Relaxed crystal structures

Zr3N4 (Fd-3m), relaxed in HSE06:
{"group": "Fd-3m", "origin": 2, "cell": {"a": 9.104}, "sites": [["Zr", "8a", 0.125, 0.125, 0.125], ["Zr", "16d", 0.5, 0.5, 0.5], ["N", "32e", 0.2579, 0.2579, 0.2579]]}

Zr3N4 (R-3m), relaxed in HSE06:
{"group": "R-3m", "cell": {"a": 3.509, "c": 27.067}, "sites": [["Zr", "3a", 0, 0, 0], ["Zr", "6c", 0, 0, 0.2201], ["N", "6c", 0, 0, 0.2957], ["N", "6c", 0, 0, 0.1284]]}

Mg4ZrN4 (Cmcm), relaxed in HSE06:
{"group": "Cmcm", "cell": {"a": 8.743, "b": 7.879, "c": 6.76}, "sites": [["Zr", "4c", 0, 0.3441, 0.25], ["Mg", "8e", 0.1561, 0, 0], ["Mg", "8g", 0.3508, 0.2275, 0.25], ["N", "8f", 0, 0.2047, -0.0115], ["N", "8g", 0.2119, 0.4686, 0.25]]}

MgZr4N6 (C2), relaxed in HSE06:
{"group": "C2", "cell": {"a": 5.601, "b": 9.648, "c": 5.515, "beta": 109.81}, "sites": [["Zr", "2a", 0, 0.5, 0], ["Mg", "2a", 0, 0.1597, 0], ["Zr", "2b", 0, -0.0067, 0.5], ["Zr", "2b", 0, 0.3282, 0.5], ["Zr", "2b", 0, 0.6672, 0.5], ["N", "4c", 0.2753, 0.0075, 0.2633], ["N", "4c", 0.2358, 0.3366, 0.2715], ["N", "4c", 0.2606, 0.6509, 0.2691]]}

MgZr4N6 (C2), relaxed in HSE06:
{"group": "C2", "cell": {"a": 5.687, "b": 9.461, "c": 5.596, "beta": 111.6}, "sites": [["Zr", "2a", 0, 0.5, 0], ["Mg", "2a", 0, 0.1649, 0], ["Zr", "2a", 0, 0.8454, 0], ["Zr", "2b", 0, 0.3278, 0.5], ["Zr", "2b", 0, 0.6772, 0.5], ["N", "4c", 0.2777, -0.0029, 0.2324], ["N", "4c", 0.2345, 0.3255, 0.2426], ["N", "4c", 0.2177, 0.6838, 0.2514]]}

MgZr4N6 (C2/m), relaxed in r2SCAN:
{"group": "C2/m", "cell": {"a": 10.362, "b": 4.379, "c": 6.502, "beta": 107.47}, "sites": [["Mg", "2a", 0, 0, 0], ["Zr", "4i", 0.3394, 0, 0.1729], ["Zr", "4i", 0.3386, 0, 0.6582], ["N", "2b", 0, 0.5, 0], ["N", "2d", 0, 0.5, 0.5], ["N", "4i", 0.1908, 0, 0.3422], ["N", "4i", 0.1879, 0, 0.855]]}

MgZr4N6 (C2/c), relaxed in r2SCAN:
{"group": "C2/c", "cell": {"a": 5.674, "b": 9.571, "c": 10.556, "beta": 99.17}, "sites": [["Mg", "4d", 0.25, 0.25, 0.5], ["Zr", "8f", 0.241, 0.0777, 0.0001], ["Zr", "4e", 0, 0.4047, 0.25], ["Zr", "4e", 0, 0.7427, 0.25], ["N", "8f", 0.1567, 0.2616, 0.1248], ["N", "8f", 0.0838, 0.5729, 0.1215], ["N", "8f", 0.1347, 0.9007, 0.1148]]}

MgZr4N6 (P-1), relaxed in r2SCAN:
{"group": "P-1", "cell": {"a": 5.662, "b": 7.847, "c": 7.832, "alpha": 68.23, "beta": 62.96, "gamma": 88.94}, "sites": [["Mg", "2i", 0.0031, 0.1248, 0.1215], ["Zr", "2i", 0.676, 0.2199, 0.8587], ["Zr", "2i", 0.6796, 0.4573, 0.1177], ["Zr", "2i", 0.681, 0.7013, 0.382], ["Zr", "2i", 0.6755, 0.963, 0.6227], ["N", "2i", 0.0031, 0.8913, 0.3611], ["N", "2i", -0.0047, 0.3607, 0.8884], ["N", "2i", 0.364, 0.0477, 0.8618], ["N", "2i", 0.3828, 0.2939, 0.1004], ["N", "2i", 0.4026, 0.5496, 0.3505], ["N", "2i", 0.3849, 0.8007, 0.6115]]}

MgZr4N6 (C2/m), relaxed in r2SCAN:
{"group": "C2/m", "cell": {"a": 10.761, "b": 3.235, "c": 8.751, "beta": 112.41}, "sites": [["Mg", "2a", 0, 0, 0], ["Zr", "4i", 0.3282, 0, 0.1755], ["Zr", "4i", 0.3522, 0, 0.657], ["N", "4i", -0.0142, 0, 0.2396], ["N", "4i", 0.6741, 0, 0.0895], ["N", "4i", 0.7113, 0, 0.6056]]}

MgZr4N6 (P-1), relaxed in HSE06:
{"group": "P-1", "cell": {"a": 5.638, "b": 6.476, "c": 9.341, "alpha": 69.7, "beta": 62.31, "gamma": 73.18}, "sites": [["Mg", "2i", 0, 0.8758, 0.2451], ["Zr", "2i", 0.6807, 0.7839, 0.0755], ["Zr", "2i", 0.6728, 0.2992, 0.0849], ["Zr", "2i", 0.6793, 0.0374, 0.5852], ["Zr", "2i", 0.6756, 0.5423, 0.5776], ["N", "1a", 0, 0, 0], ["N", "1c", 0, 0.5, 0], ["N", "2i", -0.0002, 0.7564, 0.4802], ["N", "2i", 0.3764, 0.0694, 0.1554], ["N", "2i", 0.385, 0.5842, 0.1529], ["N", "2i", 0.3843, 0.3207, 0.6509], ["N", "2i", 0.3846, 0.8329, 0.6583]]}
